Relaxed structures: amorphous Zn43In33Sn24 oxide

A learned potential made each cell by melting and quenching, and DFT then relaxed it at 0 K.

A cell of the glass, with its volume free (In14O59Sn10Zn18), relaxed in r2SCAN+rVV10:
101
Lattice="10.8876 0 0 0 10.8876 0 0 0 10.8876" pbc="T T T"
Zn 4.24 2.815 0.162
Sn 9.59 8.457 0.226
In 1.927 8.727 0.214
O 7.573 0.969 0.434
Sn 8.583 5.558 0.462
O 2.065 10.764 0.527
O 10.517 2.079 0.651
Zn 0.123 0.244 0.808
O 4.126 4.713 0.957
O 3.394 7.393 1.036
O 7.134 4.286 1.211
O 0.299 7.974 1.417
O 8.325 7.386 1.461
O 9.529 10.056 1.625
O 4.718 1.709 1.706
O 9.984 5.123 1.799
O 1.699 5.368 1.778
Zn 5.005 8.587 1.751
Zn 2.909 0.927 1.89
Zn 5.966 3.138 2.314
Sn 8.231 0.512 2.355
In 10.872 3.301 2.412
O 6.74 9.849 2.43
O 1.767 2.291 2.65
O 3.76 9.894 2.732
Sn 3.374 5.993 2.794
Sn 0.251 6.544 2.849
O 5.144 6.873 3.012
O 9.596 1.804 3.17
In 8.149 8.483 3.333
In 5.282 0.261 3.404
O 6.917 1.631 3.37
O 1.998 7.261 3.681
Zn 2.441 9.148 4.026
O 5.813 3.832 4.112
O 0.073 4.968 4.182
O 9.888 7.561 4.235
Zn 1.962 1.429 4.341
O 3.227 4.651 4.294
O 8.605 10.355 4.329
O 1.114 10.563 4.274
In 6.365 5.794 4.4
Zn 10.317 0.531 4.525
O 3.886 1.331 4.647
O 8.214 4.859 4.577
O 6.987 7.731 4.874
In 7.599 2.957 5.047
Zn 4.295 3.19 5.079
O 5.838 10.119 5.44
In 1.552 4.582 5.506
Zn 9.461 5.933 5.531
O 1.009 2.545 5.755
O 3.438 8.802 5.812
O 9.071 1.548 5.887
Zn 10.255 8.729 5.887
Sn 5.359 8.227 6.005
O 6.295 1.529 6.15
O 5.157 6.24 6.141
Sn 7.656 0.026 6.169
Zn 4.433 0.414 6.283
Zn 10.128 2.783 6.928
O 8.697 9.398 6.936
O 0.335 10.284 6.946
Zn 1.322 1.115 7.008
O 4.336 3.276 7.043
O 0.491 7.63 7.005
O 7.429 3.68 7.246
O 2.121 5.477 7.202
O 8.448 6.607 7.158
O 10.177 4.665 7.306
O 2.95 0.271 7.437
In 2.027 9.01 7.369
In 4.089 5.222 7.573
O 5.877 8.551 7.916
In 5.981 2.386 8.056
Zn 7.758 8.045 8.164
Sn 8.343 5.03 8.33
O 7.792 0.582 8.38
O 10.831 1.651 8.407
In 0.464 6.127 8.451
In 9.789 10.602 8.492
O 5.262 0.659 9.116
O 3.065 9.153 9.218
Zn 4.72 8.046 9.438
In 3.275 0.307 9.541
O 4.269 6.09 9.457
O 1.321 4.631 9.769
O 7.199 6.01 9.784
O 1.633 7.153 9.816
O 8.225 9.171 9.755
O 5.839 3.268 9.929
O 2.735 2.212 10.046
In 0.699 2.757 9.973
O 9.003 3.974 9.962
O 9.741 6.699 10.008
Sn 6.743 10.542 9.995
O 10.847 9.745 10.11
Zn 5.692 5.139 10.647
Zn 7.634 2.797 10.749
Sn 2.627 5.733 10.804
O 5.473 9.218 10.813

A cell of the glass, with its volume free (In14O59Sn10Zn18), relaxed in r2SCAN+rVV10:
101
Lattice="10.8994 0 0 0 10.8994 0 0 0 10.8994" pbc="T T T"
In 9.988 3.592 0.04
O 2.332 5.94 0.149
O 2.567 9.449 0.111
In 1.841 0.623 0.197
Zn 6.086 3.972 0.177
O 4.591 7.622 0.172
O 8.568 10.482 0.438
Zn 0.566 6.545 0.77
O 5.688 10.376 1.042
Sn 2.493 4.176 1.132
Zn 7.992 6.174 1.239
O 7.162 7.875 1.218
O 0.495 4.563 1.345
O 2.58 2.231 1.406
Zn 4.512 1.162 1.551
O 6.173 5.327 1.6
Zn 7.441 2.154 1.65
In 9.943 0.511 1.756
O 5.593 2.743 1.887
Sn 7.381 9.671 2.012
Zn 2.063 9.165 2.052
O 0.991 10.849 2.104
In 5.293 7.301 2.178
O 0.822 7.662 2.322
O 9.381 2.55 2.381
O 9.306 5.989 2.694
O 7.629 0.624 2.78
O 3.387 4.906 2.762
O 9.226 9.346 2.846
O 3.621 0.281 3.01
O 3.504 8.208 3.001
Sn 5.369 4.316 3.24
In 10.463 4.271 3.227
Zn 1.997 1.185 3.37
Sn 10.05 7.668 3.477
O 6.147 8.929 3.533
Zn 2.408 6.763 3.613
O 0.996 2.774 3.843
Zn 4.432 9.784 3.941
O 5.497 6.153 4.147
O 7.049 3.684 4.161
O 1.004 5.547 4.182
In 8.243 1.981 4.257
Zn 2.365 4.032 4.564
O 4.269 3.62 4.93
O 9.829 0.85 5.036
O 9.552 3.634 5.091
Zn 6.632 7.843 5.072
O 8.399 6.955 5.164
O 0.049 8.075 5.157
O 1.72 0.999 5.512
In 8.02 4.967 5.674
O 2.904 6.75 5.734
Sn 0.194 2.371 5.753
O 4.303 10.095 5.926
O 7.167 1.354 6.049
Zn 5.653 2.643 6.042
Zn 0.952 6.33 5.991
In 4.535 5.486 6.2
O 7.691 9.545 6.203
O 1.327 3.927 6.335
In 9.416 8.138 6.629
O 6.234 4.387 6.674
O 5.584 7.363 6.716
Sn 8.903 0.292 6.764
Sn 2.884 0.542 6.972
In 3.677 8.307 6.963
In 6.058 10.584 7.127
O 4.663 1.432 7.35
O 10.086 1.842 7.492
O 0.079 6.938 7.596
O 10.094 9.84 7.635
O 8.592 5.093 7.729
O 2.354 9.745 7.776
Zn 1.634 4.16 8.185
O 3.556 4.63 8.164
O 2.102 1.842 8.445
O 7.76 0.141 8.53
Zn 6.916 4.55 8.503
Zn 6.493 7.587 8.516
O 2.966 7.368 8.699
O 8.422 7.785 8.655
O 5.334 9.292 8.701
Zn 0.201 1.188 8.949
Sn 9.791 6.096 9.004
In 4.059 2.586 9.127
O 6.092 2.965 9.31
O 0.182 4.508 9.332
In 1.371 8.607 9.268
O 5.895 5.951 9.375
Zn 7.467 1.623 9.567
In 9.261 9.491 9.657
Sn 3.939 6.035 9.82
O 0.352 10.358 9.883
O 10.66 7.601 10.231
O 3.943 0.763 10.381
Sn 4.532 9.586 10.527
O 4.059 4.072 10.715
O 8.881 5.384 10.658
O 10.885 1.743 10.876
O 8.037 2.797 10.893

A cell of the glass, with its volume free (In14O59Sn10Zn18), relaxed in r2SCAN+rVV10:
101
Lattice="10.8015 0 0 0 10.8015 0 0 0 10.8015" pbc="T T T"
Sn 2.842 5.208 0.025
O 2.756 9.656 0.124
Zn 8.054 5.977 0.18
Sn 8.941 2.815 0.482
Zn 2.86 1.078 0.636
In 5.447 3.526 0.725
O 1.859 6.823 0.841
Zn 6.469 8.351 0.937
O 9.642 7.249 0.964
O 7.743 9.885 0.953
In 0.038 5.497 1.282
O 8.95 4.509 1.564
O 4.194 5.146 1.609
Zn 3.629 9.078 1.632
Zn 0.544 10.061 1.639
O 4.285 1.987 1.71
O 7.195 6.729 1.914
O 1.484 0.903 2.04
O 9.404 1.768 2.123
O 1.329 4.067 2.25
O 5.162 8.414 2.365
O 6.539 3.294 2.471
Zn 0.434 2.401 2.715
Zn 1.639 7.35 2.696
Zn 5.255 6.469 2.833
O 2.09 9.198 2.829
In 8.451 0.03 2.865
Sn 8.947 7.578 2.855
O 10.036 9.407 2.963
O 6.464 0.367 3.167
O 0.029 6.493 3.211
Sn 5.252 1.916 3.481
In 2.875 4.664 3.479
In 7.819 4.413 3.619
O 3.301 6.667 3.662
Zn 2.073 0.296 3.816
Zn 5.955 9.44 3.853
O 7.833 8.83 4.058
O 3.996 0.552 4.299
O 8.624 6.227 4.43
Zn 2.868 8.383 4.505
O 0.759 1.807 4.614
O 4.032 3.34 4.584
O 6.011 5.568 4.552
O 9.505 3.751 4.755
O 6.542 2.59 5.049
O 8.885 0.48 5.069
O 4.678 8.823 5.137
In 10.601 5.658 5.172
O 1.723 4.74 5.376
In 9.506 9.341 5.528
O 2.128 9.957 5.479
Sn 9.779 2.083 5.813
O 0.123 7.805 5.773
Zn 7.35 6.686 5.942
In 2.069 2.711 6.009
Sn 5.529 4.08 5.974
Zn 4.627 7.075 5.966
Sn 4.08 10.503 6.199
O 2.648 7.318 6.413
Zn 6.877 1.368 6.615
O 3.515 1.524 6.813
O 4.276 5.329 6.832
O 8.476 8.072 6.809
O 5.978 10.575 6.874
O 7.178 4.966 6.98
Sn 1.456 8.838 7.055
O 0.322 2.113 7.277
O 8.385 2.33 7.35
O 5.971 7.536 7.276
O 0.035 5.359 7.38
Sn 2.308 5.643 7.411
O 10.713 10.076 7.391
O 5.681 2.892 7.777
Zn 7.036 9.107 7.774
O 3.189 9.629 7.845
O 2.244 3.745 7.968
In 9.76 7.033 8.113
Sn 7.386 3.725 8.561
O 0.924 7.629 8.631
In 3.777 2.165 8.754
In 0.183 3.581 8.796
In 5.477 6.583 8.998
O 8.107 10.162 8.986
In 0.314 0.395 9.099
O 3.349 6.277 9.188
O 8.269 7.246 9.495
Zn 4.096 9.646 9.518
O 9.024 4.282 9.614
O 2.068 1.35 9.676
O 4.836 0.647 9.874
O 6.417 4.992 10.018
O 10.215 1.991 10.054
O 5.526 8.4 10.059
In 6.787 0.257 10.223
O 3.863 3.611 10.226
O 0.945 4.726 10.348
O 7.154 2.385 10.441
Zn 1.425 8.298 10.377
Zn 8.975 8.92 10.393
O 10.778 9.693 10.596

A cell of the glass, with its volume free (In14O59Sn10Zn18), relaxed in r2SCAN+rVV10:
101
Lattice="10.8964 0 0 0 10.8964 0 0 0 10.8964" pbc="T T T"
O 10.082 2.866 0.143
O 9.632 8.301 0.089
O 5.582 8.419 0.209
O 0.687 0.259 0.271
O 2.677 2.499 0.311
O 3.027 5.307 0.38
Zn 6.877 1.819 0.541
O 5.587 3.481 0.903
Zn 10.047 10.068 0.858
O 8.402 0.257 1.089
Zn 10.373 4.661 1.066
Zn 3.602 9.9 1.34
O 8.462 5.405 1.396
O 5.639 6.094 1.438
O 3.407 7.994 1.634
Zn 9.392 1.91 1.717
In 3.617 3.84 1.749
In 1.702 1.356 1.785
O 0.241 6.36 1.837
In 9.258 7.339 1.959
Sn 6.783 4.609 2.241
Zn 1.555 7.826 2.218
Sn 5.538 7.919 2.177
O 7.66 2.706 2.297
O 5.481 9.982 2.43
O 10.774 9.03 2.476
Zn 7.518 10.166 2.494
O 7.507 8.121 2.826
O 2.932 10.895 2.842
O 10.79 1.093 2.896
O 10.461 3.982 2.906
O 2.214 2.915 3.098
O 4.744 4.445 3.429
Sn 0.351 5.582 3.782
O 2.018 6.619 3.764
O 5.65 1.552 4.042
Sn 4.545 10.823 4.04
Zn 7.696 1.823 4.06
O 5.257 7.368 4.097
O 8.382 10.886 4.089
O 7.258 5.193 4.21
In 10.44 10.275 4.153
In 0.347 2.648 4.307
O 9.814 6.798 4.369
In 3.719 6.099 4.67
Sn 7.098 7.097 4.972
O 9.151 2.564 5.128
In 4.921 3.173 5.114
O 5.757 9.765 5.238
O 0.776 4.417 5.406
O 3.239 10.246 5.549
O 8.238 8.617 5.551
O 0.395 1.084 5.748
O 0.22 9.214 5.759
Zn 7.504 10.388 5.814
In 8.206 4.167 6.02
O 3.195 2.326 6.051
O 4.27 4.83 6.184
Sn 9.914 7.712 6.227
O 3.275 7.506 6.337
O 6.539 2.98 6.45
Sn 2.173 0.722 6.495
O 8.247 6.181 6.547
O 5.94 7.417 6.732
Sn 4.573 9.013 6.734
Zn 9.693 1.541 6.999
O 8.002 0.569 7.313
O 0.2 6.543 7.405
In 0.565 4.505 7.478
Zn 3.285 3.579 7.603
Zn 4.498 6.107 7.614
O 9.569 3.51 7.655
Zn 2.066 7.251 7.812
O 5.096 10.685 7.779
In 6.33 1.651 8.134
O 9.388 8.329 8.114
O 2.598 5.358 8.292
O 2.436 0.453 8.363
In 7.251 7.209 8.416
O 1.389 2.99 8.649
O 10.424 0.309 8.675
O 4.173 8.282 8.735
Zn 8.772 10.139 8.659
O 4.596 2.812 8.776
O 7.106 9.19 9.011
O 5.594 5.864 9.211
O 8.57 6.06 9.443
O 1.265 8.04 9.426
Sn 10.32 7.127 9.499
In 1.402 10.062 9.536
In 8.984 4.059 9.625
O 7.304 2.908 9.673
Sn 5.307 9.806 9.658
Zn 0.239 1.796 9.75
Zn 3.694 1.463 9.887
Zn 5.662 4.055 9.909
Zn 1.949 4.368 10.03
O 0.071 5.228 9.989
O 5.801 0.778 10.207
O 3.427 10.413 10.463
In 4.254 6.813 10.622

A cell of the glass, with its volume free (In14O59Sn10Zn18), relaxed in r2SCAN+rVV10:
101
Lattice="10.8872 0 0 0 10.8872 0 0 0 10.8872" pbc="T T T"
O 0.006 0.378 0.051
O 7.2 4.423 0.126
O 10.319 4.059 0.256
O 8.309 6.912 0.377
O 4.447 5.198 0.53
O 8.399 1.644 0.646
Sn 6.404 6.196 0.632
Sn 4.046 8.896 0.611
O 5.991 8.255 0.778
O 2.174 9.647 0.908
In 6.391 0.926 0.999
In 2.479 0.878 1.079
O 2.374 2.986 1.06
In 8.6 3.546 1.416
O 10.389 9.159 1.444
Zn 4.251 3.547 1.635
O 1.008 5.813 1.631
Sn 2.958 6.198 1.576
O 4.495 10.641 1.712
In 9.614 0.291 1.783
In 9.763 7.136 1.866
In 0.716 3.775 2.111
O 5.686 2.49 2.219
O 3.795 7.798 2.363
Zn 6.724 8.797 2.488
O 7.659 10.541 2.464
O 10.334 2.17 2.611
O 6.166 5.912 2.637
O 9.151 5.107 2.657
O 3.34 4.875 3.017
O 2.027 0.464 3.104
Zn 0.93 9.387 3.128
O 8.173 7.678 3.252
O 0.129 7.621 3.482
Sn 3.857 10.284 3.704
O 10.33 10.639 3.808
Zn 4.894 6.962 3.853
O 1.437 3.262 4.025
Sn 7.692 5.652 3.991
Zn 8.665 9.631 4
O 5.505 8.97 4.104
Zn 5.596 2.619 4.166
O 2.473 9.013 4.342
Sn 0.446 1.479 4.355
O 7.245 3.717 4.516
O 4.746 0.874 4.591
Sn 2.62 4.629 4.936
O 3.675 6.422 5.288
Sn 10.373 7.297 5.275
O 4.402 3.687 5.405
O 6.381 6.486 5.378
O 9.087 5.817 5.516
O 1.071 5.945 5.596
O 8.755 8.662 5.636
O 10.092 2.449 5.709
Zn 6.602 8.372 5.718
O 1.33 0.774 6.056
Sn 2.638 7.964 6.137
Zn 5.295 0.002 6.198
In 8.166 2.867 6.262
Zn 5.501 5.023 6.388
O 0.65 8.427 6.42
O 6.959 1.24 6.526
O 2.063 3.704 6.786
O 3.709 9.507 6.754
Zn 0.607 2.293 7.077
Zn 0.486 10.247 7.1
Zn 3.81 2.837 7.17
O 7.199 4.492 7.341
Zn 8.241 6.08 7.266
O 6.443 9.549 7.27
Zn 8.469 9.549 7.345
O 4.469 1.137 7.645
In 1.116 5.413 7.664
O 2.64 6.848 7.826
O 9.722 10.774 7.887
O 4.667 4.341 8.199
O 8.164 7.754 8.244
O 10.01 5.51 8.377
In 6.456 0.85 8.518
In 3.221 10.602 8.527
O 8.255 2.561 8.707
O 1.384 9.672 8.8
O 0.176 2.453 8.903
In 6.425 3.753 9.231
Zn 9.693 3.813 9.254
In 3.816 5.942 9.305
In 6.489 8.631 9.32
O 5.852 6.603 9.548
In 9.443 1.016 9.567
O 1.959 4.775 9.55
Zn 9.243 7.01 9.596
O 4.634 9.615 9.732
Zn 1.86 2.852 9.884
O 7.479 10.483 9.875
O 2.761 1.176 9.959
O 5.744 1.955 10.141
O 0.046 7.44 10.336
Zn 0.573 5.61 10.589
Sn 0.617 9.326 10.591
O 2.976 7.31 10.74
